Relaxed surfaces of SrLa2Se4 (I-42d)

Miller indices refer to the conventional cell with roughly a = 9.1 Å, c = 9.1 Å. A slab's termination, or an adsorbate's site, needn't be the most stable one. Unless it was free, the lattice is the bulk crystal's, which may come from another functional.

A (100) slab (12 La, 24 Se and 6 Sr atoms), relaxed in r2SCAN+rVV10 with the first 16 atoms held:
42
Lattice="9.0992 0 0 0 9.1276 0 0 0 29.3315" pbc="T T F"
Se 7.331 6.155 12.384
Se 4.043 7.537 12.384
Sr 6.824 0 13.07
Sr 4.55 4.564 13.07
Se 4.043 1.591 13.755
Se 7.331 2.973 13.755
La 1.137 2.282 14.245
Se 1.769 5.25 14.661
Se 0.506 8.442 14.661
La 7.962 5.74 15.352
La 3.412 7.952 15.352
Se 5.056 5.25 16.042
Se 6.318 8.442 16.042
La 5.687 2.282 16.458
Se 2.781 1.591 16.948
Se 8.593 2.973 16.948
Se 1.149 2.276 8.288
Sr 2.256 4.88 8.656
Sr 0.017 8.809 8.657
Se 8.471 5.916 9.059
Se 2.901 7.769 9.069
Se 6.361 0.603 9.929
Se 5.012 3.961 9.933
La 5.691 6.844 9.978
La 3.313 1.336 10.54
La 8.056 3.228 10.551
Se 0.523 0.634 11.544
Se 1.75 3.929 11.544
La 1.136 6.845 11.985
Sr 9.091 0.043 17.647
Sr 2.334 4.625 17.651
Se 8.674 6.205 18.154
Se 2.95 7.542 18.601
La 5.825 6.721 18.838
Se 5.074 3.797 19.138
Se 6.247 0.58 19.365
La 3.365 1.404 19.799
La 7.946 3.135 19.965
Se 1.696 3.96 20.564
Se 0.625 0.553 20.664
La 0.735 6.716 20.767
Se 7.222 5.746 21.376

A (100) slab (12 La, 24 Se and 6 Sr atoms), relaxed in r2SCAN+rVV10:
42
Lattice="9.0992 0 0 0 9.1276 0 0 0 29.3315" pbc="T T F"
Sr 2.335 4.981 8.01
Se 8.571 5.698 8.417
Se 3.061 7.76 8.436
Se 4.999 3.984 9.245
La 5.871 6.891 9.251
Se 6.344 0.65 9.468
La 3.493 1.153 10.136
La 7.893 3.264 10.102
Se 1.758 3.852 10.735
Se 0.553 0.704 10.777
La 1.119 6.905 11.117
Se 7.365 6.149 11.737
Se 4.044 7.498 11.743
Sr 6.858 0.003 12.434
Sr 4.52 4.541 12.37
Se 4.052 1.563 13.063
Se 7.33 2.986 13.057
La 1.145 2.255 13.494
Se 1.763 5.211 13.952
Se 0.514 8.42 13.958
La 7.962 5.718 14.666
La 3.412 7.906 14.666
Se 5.061 5.211 15.38
Se 6.31 8.42 15.374
La 5.679 2.255 15.838
Se 2.772 1.563 16.269
Se 8.594 2.986 16.274
Sr 9.065 0.003 16.897
Sr 2.304 4.541 16.961
Se 8.559 6.149 17.594
Se 2.78 7.498 17.588
La 5.705 6.905 18.215
Se 6.271 0.704 18.555
Se 5.066 3.852 18.596
La 3.332 1.153 19.196
La 8.031 3.264 19.229
Se 0.48 0.65 19.864
Se 1.825 3.984 20.086
La 0.953 6.891 20.08
Se 7.353 5.698 20.914
Se 3.763 7.76 20.896
Sr 4.489 4.981 21.321

A (100) slab (12 La, 24 Se and 6 Sr atoms), relaxed in r2SCAN+rVV10 with the first 17 atoms held:
42
Lattice="9.0992 0 0 0 9.1276 0 0 0 28.9163" pbc="T T F"
Se 5.056 5.25 11.969
Se 6.318 8.442 11.969
La 5.687 2.282 12.384
Se 2.781 1.591 12.874
Se 8.593 2.973 12.874
Sr 0 0 13.56
Sr 2.275 4.564 13.56
Se 8.593 6.155 14.245
Se 2.781 7.537 14.245
La 5.687 6.846 14.735
Se 6.318 0.686 15.151
Se 5.056 3.878 15.151
La 3.412 1.176 15.841
La 7.962 3.388 15.841
Se 0.506 0.686 16.532
Se 1.769 3.878 16.532
La 1.137 6.846 16.948
La 1.137 6.846 8.223
Se 7.458 6.303 8.263
Se 3.916 7.389 8.263
Sr 6.463 0.009 9.006
Sr 4.911 4.555 9.006
Se 3.932 1.677 9.599
Se 7.442 2.887 9.599
Se 1.785 5.165 10.44
Se 0.49 8.527 10.44
La 1.137 2.282 10.465
La 7.926 5.701 11.333
La 3.448 7.991 11.333
Se 7.312 6.254 17.33
Se 4.062 7.438 17.33
Sr 6.8 0.163 18.25
Sr 4.574 4.4 18.25
Se 3.914 1.489 18.726
Se 7.46 3.075 18.726
La 1.137 2.282 19.099
Se 1.606 5.193 19.733
Se 0.669 8.499 19.733
La 7.757 6.088 20.327
La 3.617 7.604 20.327
Se 5.109 5.179 21.012
Se 6.264 8.512 21.012

A (321) slab (20 La, 40 Se and 10 Sr atoms), relaxed in r2SCAN+rVV10 with the first 31 atoms held:
70
Lattice="7.8966 0 0 -2.687 19.6813 0 0 0 29.2793" pbc="T T F"
Sr 5.242 11.259 12.14
Se 1.614 2.895 12.305
Se 0.264 12.74 12.303
Se 5.49 4.72 12.698
Sr -1.36 19.343 12.75
Se 0.286 7.047 12.924
La -1.327 15.121 13.387
Se 6.817 1.209 13.924
La 2.572 18.296 13.941
Se 4.212 13.379 14.143
La 3.932 2.673 14.292
La 5.275 7.55 14.255
Se -0.831 9.99 14.292
Se 3.117 9.988 14.285
Sr 0 4.233 14.579
Se 2.918 5.714 14.742
Se 1.581 15.551 14.744
Se 5.457 17.375 15.137
Sr 1.294 12.317 15.188
Se 2.941 0.021 15.363
La 1.327 8.095 15.826
La 5.226 11.27 16.38
Se -1.112 13.865 16.363
Se 6.866 6.353 16.581
La 0.032 0.524 16.694
Se 1.823 2.964 16.731
Se 5.771 2.962 16.724
La 3.899 15.328 16.731
Sr -0.033 16.889 17.018
Se 4.235 8.525 17.182
Se 2.885 18.37 17.181
Se 0.365 19.084 8.049
Se 1.363 15.287 8.962
La 2.508 1.947 9.434
Se 4.497 4.127 9.374
Se 0.598 4.518 9.422
La 0.121 12.624 9.374
La -1.118 16.976 9.52
Sr 2.596 18.266 9.748
Se -0.763 9.845 9.848
Se 0.06 0.164 9.852
Sr 6.451 6.686 10.215
Se 2.824 11.79 10.227
Se 5.666 14.195 10.365
La 6.64 2.628 10.931
La 2.663 5.502 11.442
Se 4.012 8.124 11.448
La 2.724 14.525 11.609
Se 4.251 0.78 11.674
La 1.339 9.747 11.88
Se 4.453 17.01 11.863
Se 0.516 17.056 11.92
Sr 3.817 5.43 17.645
Se 0.239 10.347 17.573
Se 2.899 12.613 17.7
La 3.989 1.008 18.11
La -0.397 4.195 18.779
Se -0.965 19.093 18.944
Se 1.384 6.854 19.024
La 6.591 8.203 19.029
La -0.009 13.111 19.112
Se 1.938 15.577 19.308
Se 5.772 15.378 19.403
Sr 2.615 9.767 19.459
Se 6.531 1.384 19.674
Se 5.485 11.115 19.771
Sr 4.241 18.002 19.886
Se 5.523 5.748 20.152
La 3.738 13.469 20.375
Se 1.505 11.913 21.302

A (112) slab (12 La, 24 Se and 6 Sr atoms), relaxed in r2SCAN+rVV10 with the first 18 atoms held:
42
Lattice="7.8966 0 0 0 12.9084 0 0 0 26.5269" pbc="T T F"
Se 5.457 4.837 11.27
Se 1.509 11.299 11.27
Se 2.885 7.094 11.539
Se 6.834 9.041 11.539
Se 0.463 1.61 12.007
Se 4.411 1.617 12.007
La 2.572 4.009 12.531
La 6.521 12.126 12.531
Se 0.254 5.814 13.394
La 5.242 7.236 13.433
La 1.294 8.899 13.433
Se 4.202 10.321 13.394
Sr 2.588 0 13.912
Sr 6.537 3.227 13.912
Se 4.13 4.844 14.988
Se 0.182 11.291 14.988
Se 5.506 0.64 15.257
Se 1.558 2.587 15.257
Se 0.587 0.222 7.946
Se 4.535 3.006 7.946
Se 5.793 7.936 8.317
Se 1.844 8.199 8.317
La 3.851 5.798 8.839
La 7.799 10.338 8.839
La 2.794 1.08 9.529
La 6.742 2.147 9.529
Se 1.481 3.943 9.658
Se 5.429 12.193 9.658
Sr 7.861 6.531 10.095
Sr 3.913 9.605 10.095
Se 6.959 7.976 16.14
Se 3.011 8.16 16.14
La 1.182 5.486 16.252
La 5.13 10.649 16.252
La 7.864 0.792 17.074
La 3.915 2.435 17.074
Se 6.704 3.647 17.397
Se 2.755 12.489 17.397
Sr 4.965 6.195 17.577
Sr 1.016 9.94 17.577
Se 2.666 4.571 18.6
Se 6.614 11.565 18.6

A (211) slab (12 La, 24 Se and 6 Sr atoms), relaxed in r2SCAN+rVV10 with the first 18 atoms held:
42
Lattice="7.8966 0 0 -0.0329 12.8883 0 0 0 26.7723" pbc="T T F"
Se 4.245 2.474 11.324
Se 0.286 8.914 11.327
Se 1.614 4.72 11.504
Se 5.49 6.586 11.544
Se 3.117 12.06 12.106
Se 7.065 12.063 12.112
La 5.275 9.66 12.538
Sr 1.327 1.63 12.552
Se 6.817 3.371 13.413
Se 2.918 7.95 13.364
La 3.932 4.878 13.498
Sr 0 6.464 13.483
La 5.259 0.826 13.921
La 1.327 10.493 13.977
Se 6.866 8.925 15.049
Se 2.941 2.477 15.051
Se 4.235 11.171 15.228
Se 0.248 0.149 15.269
Se 3.006 0.412 8.003
Se 4.496 5.3 8.438
Se 0.63 5.693 8.387
La 2.501 3.217 8.907
Sr 6.382 7.694 8.887
Se 4.113 9.726 9.533
Se 0.044 1.514 9.586
La 1.467 11.6 9.839
Sr 5.218 12.872 9.826
La 2.641 7.143 10.219
La 6.642 4.095 10.336
Se 5.627 5.733 15.712
Se 1.8 5.707 16.169
Sr 3.756 8.222 16.347
La 0.052 3.15 16.593
La 6.599 11.214 17.133
Se 5.541 1.259 17.185
Sr 2.654 12.858 17.228
Se 1.377 9.947 17.284
La 4.075 3.846 17.623
La 7.429 7.201 17.626
Se 1.837 2.381 18.721
Se 5.476 9.073 18.675
Se 6.628 4.682 18.857
